Relaxed structures: amorphous Hf57Si43 oxynitride with 12% N

A learned potential made each cell by melting and quenching, and DFT then relaxed it at 0 K.

A cell of the glass, with its volume free (Hf20N8O58Si15), relaxed in r2SCAN+rVV10:
101
Lattice="10.9729 0 0 0 10.9729 0 0 0 10.9729" pbc="T T T"
O 7.873 2.216 0.044
Hf 1.177 3.279 0.279
Si 4.315 5.025 0.391
O 0.929 5.225 0.452
O 10.306 2.468 0.633
N 2.007 1.342 0.787
O 3.285 3.831 0.829
O 4.604 1.5 0.915
Hf 9.136 6.54 1.008
Si 1.291 6.691 1.02
O 1.762 9.646 1.433
O 6.774 3.679 1.731
Si 1.38 0.195 1.826
Hf 8.801 3.025 1.785
O 4.913 5.535 1.868
O 10.9 7.085 1.897
O 10.746 0.233 2.027
O 7.353 6.495 2.014
Si 6.446 5.171 2.302
Hf 3.323 2.281 2.414
O 9.122 4.886 2.357
O 2.261 6.663 2.359
O 8.321 1.215 2.727
O 1.46 3.184 2.659
Si 9.41 0.025 2.867
O 8.878 9.481 2.941
O 2.157 0.566 3.234
O 4.923 7.533 3.471
O 4.038 3.885 3.573
Hf 3.651 6 3.684
O 9.799 2.855 3.794
O 4.645 1.535 3.919
O 6.577 4.861 3.927
O 9.585 7.465 4.069
Hf 0.709 6.933 4.16
O 6.207 9.857 4.206
Hf 8.528 5.816 4.25
O 0.346 9.118 4.254
O 10.481 5.249 4.385
Si 9.638 9.087 4.386
Hf 0.696 3.63 4.468
O 1.917 5.236 4.545
N 9.784 0.211 4.589
Si 8.916 1.768 4.635
Si 5.836 8.289 4.551
O 7.358 2.323 4.897
O 7.08 7.298 4.897
Hf 5.435 3.347 4.969
O 2.616 7.592 4.962
Hf 1.241 10.887 5.045
Hf 4.972 0.069 5.157
O 3.165 10.125 5.476
O 1.279 1.898 5.609
O 4.377 5.374 5.63
O 9.088 9.068 5.949
N 5.077 8.304 6.081
Si 3.402 8.513 6.078
O 8.419 5.792 6.231
O 9.283 1.967 6.261
O 0.202 6.894 6.254
N 5.497 1.566 6.494
O 6.383 4.182 6.645
O 0.49 4.055 6.664
Hf 6.333 6.376 6.717
O 0.549 10.35 6.737
Hf 9.661 10.853 7.017
Hf 7.49 2.488 7.137
O 3.683 3.44 7.116
Si 3.66 5.101 7.119
Si 0.57 5.617 7.242
Hf 9.229 7.396 7.362
O 2.847 8.458 7.586
Si 4.363 1.985 7.697
O 2.963 1.117 7.834
Hf 1.205 2.402 7.764
N 2.188 5.646 7.786
O 4.668 6.021 8.032
O 7.398 7.284 8.048
O 8.143 0.881 8.211
O 10.782 1.137 8.353
N 10.291 5.896 8.379
O 9.518 9.252 8.433
O 8.515 3.53 8.601
Hf 2.947 7.114 9.04
N 5.08 1.912 9.205
Si 9.643 4.601 9.222
O 10.853 3.472 9.41
O 2.185 2.675 9.554
Hf 9.356 1.66 9.779
Si 9.739 9.485 10.064
O 2.968 10.029 10.089
Hf 3.319 1.024 10.153
O 0.332 9.914 10.207
O 5.558 4.457 10.528
O 9.021 5.087 10.647
O 3.769 6.292 10.641
N 1.626 7.64 10.614
O 9.029 10.84 10.553
O 9.254 8.144 10.815
Si 1.697 9.298 10.805
Hf 5.958 2.584 10.896

A cell of the glass, with its volume free (Hf20N8O58Si15), relaxed in r2SCAN+rVV10:
101
Lattice="10.8512 0 0 0 10.8512 0 0 0 10.8512" pbc="T T T"
Si 4.212 1.231 0.293
O 2.731 5.249 0.257
Si 2.452 3.686 0.448
O 8.433 0.308 0.535
O 9.809 5.312 0.667
Hf 3.615 6.973 0.675
O 10.087 8.249 0.656
N 3.862 2.82 0.826
O 2.251 8.62 0.775
O 7.655 7.227 1.162
Hf 5.685 3.842 1.448
N 5.103 8.435 1.405
O 9.261 2.725 1.531
O 4.608 0.402 1.627
Si 8.275 1.47 1.635
O 1.312 3.5 1.637
Si 9.073 7.719 1.801
O 6.725 1.976 1.868
N 5.179 5.878 1.885
Si 6.216 7.277 1.888
O 0.527 0.939 2.264
Si 4.738 9.785 2.293
Si 2.141 8.688 2.43
O 7.502 4.446 2.519
Hf 9.561 4.48 2.454
O 2.816 7.204 2.739
O 8.707 9.07 2.662
Si 1.052 2.377 2.765
O 9.542 6.679 2.964
O 0.676 8.991 3.003
O 8.463 0.729 3.121
N 3.247 9.757 3.146
Hf 10.227 10.486 3.245
O 6.017 10.056 3.3
O 6.438 7.466 3.533
O 2.341 2.046 3.74
O 5.378 3.163 3.699
Hf 6.246 1.19 3.763
O 0.006 3.151 3.771
Hf 4.429 6.448 3.868
N 3.293 4.836 4.054
Hf 7.517 9.047 4.39
Hf 7.155 4.179 4.457
O 9.005 4.818 4.513
Hf 2.656 0.167 4.657
O 0.655 6.043 4.661
O 4.514 0.968 4.831
O 7.434 2.276 4.936
O 9.487 9.588 4.935
O 0.45 0.538 5.006
Hf 3.756 3.083 5.102
Si 2.068 5.452 5.06
Hf 9.698 6.621 5.239
O 5.98 5.59 5.267
O 2.942 6.813 5.614
O 6.984 10.649 5.558
O 1.858 9.411 5.719
Hf 0.5 2.521 5.816
O 7.902 7.711 5.822
O 4.361 8.908 5.907
O 1.824 4.102 5.966
O 2.615 1.64 6.295
Si 2.914 8.293 6.366
Hf 10.74 9.72 6.457
N 9.542 2.889 6.563
O 4.657 4.021 6.596
Hf 7.968 1.467 6.75
O 10.491 7.859 6.657
Si 5.925 4.996 6.885
O 9.08 5.72 6.966
Hf 5.415 10.274 7.056
O 5.951 1.328 7.308
N 7.191 3.872 7.346
O 9.426 0.08 7.384
Si 8.924 4.17 7.502
O 6.033 6.342 7.739
O 0.85 2.208 7.88
Hf 7.711 7.434 7.935
O 2.402 8.197 7.852
O 6.622 9.151 8.035
O 3.613 10.582 8.05
Hf 2.781 1.625 8.419
O 7.912 1.568 8.841
O 4.101 2.897 8.767
Hf 6.081 2.623 9.032
N 9.892 4.092 9.003
O 9.032 8.825 9.161
Si 0.137 2.793 9.264
O 8.277 6.213 9.433
Hf 9.078 0.133 9.518
O 10.798 6.713 9.532
Hf 2.703 9.3 9.522
O 0.608 9.394 9.457
O 3.959 7.868 9.84
O 10.476 1.422 9.929
Si 9.667 5.547 9.926
Si 10.39 8.234 9.894
O 1.621 3.109 9.968
O 5.516 1.103 10.191
O 2.942 0.528 10.314
O 6.414 3.895 10.531

A cell of the glass, with its volume free (Hf20N8O58Si15), relaxed in r2SCAN+rVV10:
101
Lattice="10.7313 0 0 0 10.7313 0 0 0 10.7313" pbc="T T T"
Si 1.577 9.438 0.094
Hf 3.519 0.878 0.152
O 4.575 6.749 0.224
N 1.616 7.806 0.193
O 9.486 8.362 0.202
Si 8.55 5.31 0.533
O 2.284 2.499 0.556
N 7.355 6.579 0.555
O 7.402 9.659 0.578
Hf 1.114 5.968 0.933
Si 8.028 8.117 0.922
O 9.049 1.517 0.989
O 2.363 10.27 1.346
O 4.941 4.461 1.473
Hf 9.404 10.249 1.544
O 4.583 1.287 1.67
Si 4.455 5.993 1.669
O 0.671 4.115 1.846
Si 1.669 2.825 2.07
O 8.773 5.142 2.135
O 2.873 5.895 2.161
O 6.959 2.305 2.413
Si 8.494 1.943 2.55
O 0.815 1.546 2.55
N 8.413 8.185 2.562
O 0.276 9.571 2.644
Hf 5.099 2.915 2.666
O 5.358 6.792 2.752
O 2.619 8.265 2.907
Si 1.923 9.676 2.861
Hf 7.308 6.305 3.021
O 0.317 6.685 2.976
O 2.93 3.065 3.105
N 8.848 0.441 3.327
O 9.397 2.945 3.451
O 6.434 4.527 3.725
Hf 10.147 4.75 3.739
Hf 2.121 6.715 4.015
O 1.434 4.781 4.2
Hf 9.654 8.013 4.242
N 2.158 10.508 4.275
Hf 0.266 0.783 4.353
N 8.7 6.132 4.612
N 4.748 2.926 4.969
O 7.702 8.81 5.068
O 4.709 0.135 5.218
Si 5.737 4.345 5.157
O 4.494 5.436 5.246
O 10.11 9.778 5.164
Hf 2.66 3.685 5.295
Hf 8.281 0.089 5.356
O 6.922 1.5 5.44
O 1.313 2.223 5.377
O 3.607 8.384 5.376
Si 3.321 10.015 5.38
O 0.705 7.462 5.454
Si 5.362 1.529 5.756
O 10.169 4.285 5.802
O 9.728 1.368 5.994
O 2.384 5.849 6.137
O 6.749 4.543 6.372
Hf 4.208 6.899 6.609
Si 7.454 8.374 6.629
Hf 8.582 5.259 6.706
Si 1.219 6.798 6.875
O 6.13 7.484 6.88
O 8.763 7.451 6.943
O 2.867 10.388 6.893
Hf 0.023 2.782 7.034
O 5.06 1.758 7.328
O 2.039 3.597 7.322
O 7.325 9.915 7.251
O 2.365 7.614 7.747
O 8.957 3.432 7.837
O 0.059 6.158 7.793
O 0.652 0.439 8.049
Si 2.266 0.087 8.282
O 4.466 6.194 8.464
O 10.473 8.86 8.455
O 7.922 5.822 8.653
O 2.747 1.471 8.933
Si 5.405 2.001 8.885
Si 10.357 10.332 9.008
O 7.007 1.827 9.115
Hf 9.476 7.246 9.059
O 7.666 8.264 9.135
O 8.937 0.316 9.205
O 0.255 2.844 9.206
Hf 2.288 3.464 9.324
O 5.228 8.622 9.322
Hf 6.829 10.115 9.322
Hf 6.228 6.794 9.381
O 5.104 0.518 9.643
Hf 8.895 2.493 9.635
O 4.456 3.102 9.571
Hf 3.275 7.61 9.611
N 2.656 9.792 9.581
O 2.185 5.314 10.11
O 9.988 5.806 10.615
O 0.23 10.394 10.606
O 8.079 3.918 10.669

A cell of the glass, with its volume free (Hf20N8O58Si15), relaxed in r2SCAN+rVV10:
101
Lattice="10.8492 0 0 0 10.8492 0 0 0 10.8492" pbc="T T T"
Hf 7.228 1.212 0.147
Hf 7.838 4.452 0.138
O 10.039 3.317 0.158
O 3.893 9.935 0.166
Hf 9.779 10.138 0.214
O 0.177 0.761 0.489
Hf 5.76 7.192 0.455
Si 4.295 0.57 0.619
Si 0.425 2.349 0.705
O 9.476 5.803 0.695
Si 9.312 7.363 1.174
O 6.024 5.093 1.274
O 5.746 0.487 1.388
O 3.614 3.874 1.377
O 10.606 8.424 1.365
O 8.145 10.597 1.405
O 7.623 2.803 1.532
O 3.388 1.003 1.883
O 0.884 2.552 2.213
Si 4.904 4.354 2.196
O 5.831 7.736 2.513
O 8.516 7.36 2.571
O 5.532 3.143 3.049
O 2.335 9.879 3.036
Hf 6.812 10.37 2.995
Si 7.113 2.742 3.105
O 1.372 6.818 3.057
Hf 0.774 8.735 3.098
Si 3.431 0.222 3.311
O 4.437 5.524 3.31
N 10.477 10.594 3.449
O 7.306 1.263 3.688
Si 5.232 6.95 3.804
Hf 0.718 1.442 3.865
O 7.858 3.892 3.942
N 4.882 10.337 3.855
O 9.715 5.655 4.271
O 7.993 9.361 4.323
O 2.842 1.277 4.397
Hf 2.467 5.963 4.359
N 10.408 2.91 4.543
Si 9.322 4.124 4.631
Hf 8.601 7.197 4.644
N 3.941 7.69 4.583
O 10.276 8.385 4.669
Si 9.556 9.932 4.665
O 6.455 6.507 4.942
Si 4.352 9.312 5.096
O 1.956 4.411 5.577
O 1.624 7.016 5.769
O 0.908 1.226 5.917
O 2.995 9.797 5.891
O 9.496 10.555 6.112
O 9.209 4.235 6.282
O 5.322 8.949 6.368
O 4.344 5.863 6.491
Hf 0.25 3.042 6.556
Si 5.978 5.916 6.577
Hf 2.79 1.038 6.709
O 9.08 7.131 6.718
O 6.576 4.469 6.903
Hf 3.148 7.8 6.935
O 4.246 2.819 6.982
Hf 0.191 6.751 7.291
Hf 2.974 4.374 7.443
N 7.214 1.548 7.492
O 1.13 8.578 7.524
O 4.566 0.376 7.615
O 1.921 2.681 7.684
Hf 8.1 3.414 7.744
O 6.499 6.972 7.665
O 9.791 2.186 7.846
Hf 8.858 0.342 7.852
O 0.441 4.772 7.926
O 7.783 9.387 8.128
O 1.916 0.117 8.273
N 2.451 6.404 8.265
Hf 5.747 9.66 8.287
Hf 5.45 1.996 8.361
O 3.854 8.809 8.622
Si 1.077 9.695 8.698
Hf 8.121 7.474 8.801
O 10.359 9.939 9.048
O 10.155 6.87 9.098
O 8.756 4.653 9.181
N 3.647 4.421 9.552
O 5.935 0.382 9.699
O 6.868 2.997 9.838
O 8.705 0.608 9.926
Hf 10.733 4.995 9.925
Si 2.876 5.961 9.854
O 6.157 8.536 9.973
O 1.682 8.987 10.071
O 7.1 6.177 10.214
Si 3.28 8.696 10.169
O 4.108 1.895 10.461
O 1.65 2.901 10.603
Si 3.216 3.305 10.725
O 1.523 5.684 10.73
N 3.778 7.162 10.745
O 8.649 8.241 10.793

A cell of the glass, with its volume free (Hf20N8O58Si15), relaxed in r2SCAN+rVV10:
101
Lattice="10.7693 0 0 0 10.7693 0 0 0 10.7693" pbc="T T T"
O 5.411 1.703 0.417
O 6.879 4.054 0.408
N 0.542 0.668 0.481
Si 3.647 5.442 0.489
O 8.533 5.941 0.6
O 6.179 8.045 0.647
O 2.646 9.869 0.626
Si 9.967 10.472 0.741
O 0.186 6.638 0.828
Hf 4.129 8.484 1.032
O 2.982 1.547 1.204
O 4.286 4.155 1.163
O 10.362 9.025 1.347
Hf 6.774 0.381 1.39
Si 1.906 0.334 1.454
Si 7.752 4.812 1.535
O 3.273 6.64 1.55
O 8.872 0.352 1.744
O 5.054 10.2 1.79
Si 10.611 7.594 2.09
O 8.7 3.75 2.307
Hf 7.315 7.596 2.343
Hf 3.513 3.099 2.635
N 6.831 5.654 2.648
O 7.23 9.703 2.839
O 9.264 7.21 2.937
O 6.935 1.472 3.04
O 1.718 10.673 2.977
O 3.722 8.508 3.052
O 2.507 4.713 3.314
O 0.873 7.292 3.328
O 1.747 2.424 3.616
Hf 2.829 6.674 3.689
O 4.25 1.292 3.767
O 5.039 3.806 3.821
Hf 8.616 0.191 3.87
Si 9.013 3.453 3.89
Hf 5.255 9.551 3.879
O 9.512 1.916 4.01
N 6.137 7.79 4.031
O 10.055 9.58 4.058
O 10.255 4.532 4.204
Hf 2.406 0.824 4.61
Hf 5.865 2.249 4.583
Hf 6.269 5.813 4.617
N 7.642 3.65 4.915
Hf 10.184 6.473 4.957
Hf 1.348 3.8 5.054
O 4.273 6.065 5.103
O 8.225 6.711 5.346
O 2.633 7.931 5.309
O 6.821 10.76 5.337
O 1.531 5.759 5.547
O 3.867 10.153 5.486
Si 10.514 9.6 5.627
N 1.266 10.312 5.849
O 2.839 2.443 6.014
Si 2.599 9.314 6.132
O 9.17 10.523 6.08
O 0.082 2.884 6.194
O 5.823 2.767 6.541
N 10.372 8.117 6.48
Si 7.207 3.683 6.567
Si 7.659 10.325 6.705
O 6.676 5.248 6.801
O 9.819 5.453 6.873
Hf 3.198 6.614 6.864
Hf 8.56 6.9 7.454
O 7.335 8.905 7.459
O 3.916 4.791 7.572
O 2.627 8.606 7.588
Hf 3.528 2.74 7.849
O 8.166 3.362 7.799
O 4.907 7.268 7.833
O 7.669 0.657 7.88
Hf 10.164 3.506 7.921
O 1.658 3.767 8.204
Hf 0.597 8.234 8.325
O 4.567 1.107 8.465
O 1.736 6.428 8.463
Hf 5.557 5.436 8.593
O 10.41 1.754 8.862
O 0.741 10.089 8.915
O 7.147 6.66 8.985
O 5.414 3.457 9.189
Si 1.368 4.997 9.244
N 9.746 7.376 9.195
O 2.306 1.42 9.294
Hf 6.098 8.398 9.263
Si 7.928 0.459 9.441
Si 0.773 0.832 9.516
N 10.515 4.796 9.642
O 4.379 9.241 9.843
O 6.725 10.284 10.058
O 9.177 10.423 10.07
Hf 3.957 0.489 10.195
O 7.658 1.86 10.226
O 4.626 6.233 10.233
Si 6.3 2.817 10.378
Si 9.882 6.171 10.405
O 2.35 4.884 10.505

A cell of the glass, with its volume free (Hf20N8O58Si15), relaxed in r2SCAN+rVV10:
101
Lattice="10.8471 0 0 0 10.8471 0 0 0 10.8471" pbc="T T T"
O 5.492 2.858 0.156
Si 2.17 10.697 0.283
O 3.07 3.833 0.425
N 0.605 9.982 0.354
O 8.59 2.367 0.516
Hf 1.619 7.876 0.623
N 0.554 3.435 0.821
Si 6.322 10.181 0.767
N 7.929 10.806 0.839
Hf 3.985 1.984 1.199
Hf 9.527 4.108 1.321
O 8.577 8.1 1.441
O 5.485 0.587 1.457
O 3.377 7.765 1.514
N 5.819 8.742 1.494
Si 1.904 4.102 1.624
O 1.669 5.756 1.736
O 2.682 0.255 1.796
Hf 9.745 9.588 1.83
Hf 7.113 1.95 2.059
O 0.341 8.08 2.166
N 7.073 5.839 2.572
N 2.69 2.837 2.788
O 5.258 2.634 2.868
O 8.384 3.396 2.88
O 9.884 5.492 2.872
Hf 7.312 7.924 2.915
O 0.01 0.212 3.083
O 4.21 4.957 3.056
Hf 4.223 8.689 3.109
Si 5.615 5.696 3.381
Hf 0.727 6.525 3.442
Hf 1.836 0.89 3.607
O 8.931 9.35 3.616
N 7.669 1.018 3.673
Si 4.074 3.45 3.678
O 5.294 7.208 3.777
O 6.127 9.477 4.009
O 3.329 10.213 4.029
O 1.362 4.77 4.094
Hf 8.234 5.097 4.131
O 2.461 7.547 4.219
O 0.35 2.312 4.392
Si 6.741 0.009 4.683
Hf 9.504 0.898 4.652
O 6.146 4.94 4.734
O 8.328 7.064 4.731
Si 0.748 3.733 5.139
O 5.409 0.723 5.248
O 4.205 3.343 5.306
O 0.25 7.621 5.283
O 2.381 1.064 5.598
Hf 9.255 8.714 5.551
O 10.15 4.393 5.662
O 10.574 10.387 5.743
O 8.018 10.464 5.665
Si 1.869 7.833 5.75
O 7.798 3.972 6.062
O 4.318 8.096 6.085
Hf 4.162 10.143 6.051
O 1.75 3.625 6.349
O 2.12 9.368 6.26
O 9.506 1.969 6.426
Hf 5.834 4.128 6.584
Si 9.212 3.505 6.722
Hf 1.129 0.131 7.037
Hf 3.188 2.427 7.009
N 2.269 6.792 7.085
O 4.756 5.617 7.302
Si 3.998 7.085 7.316
O 5.826 10.029 7.25
O 8.72 8.632 7.418
O 5.275 2.448 7.527
O 3.566 0.433 7.707
O 10.575 6.891 8.016
O 1.327 1.83 8.158
O 9.195 4.026 8.249
Si 1.202 6.315 8.363
Hf 5.584 0.518 8.509
Si 9.255 7.659 8.547
O 0.699 9.782 8.508
O 4.354 7.816 8.697
O 3.349 3.513 8.795
O 6.658 4.418 8.751
O 1.018 4.77 8.801
O 8.124 6.534 8.768
Si 8.161 4.957 9.134
O 7.299 1.241 9.256
O 9.767 0.528 9.685
Hf 1.559 3.132 9.704
Si 10.568 9.957 9.74
O 1.672 7.001 9.772
O 9.634 8.613 9.839
Hf 4.897 4.346 9.853
O 5.65 10 10.106
Si 8.389 1.033 10.403
O 2.662 1.27 10.464
Hf 4.659 8.046 10.643
O 2.968 9.383 10.601
O 8.648 4.939 10.654
O 4.949 6.07 10.704
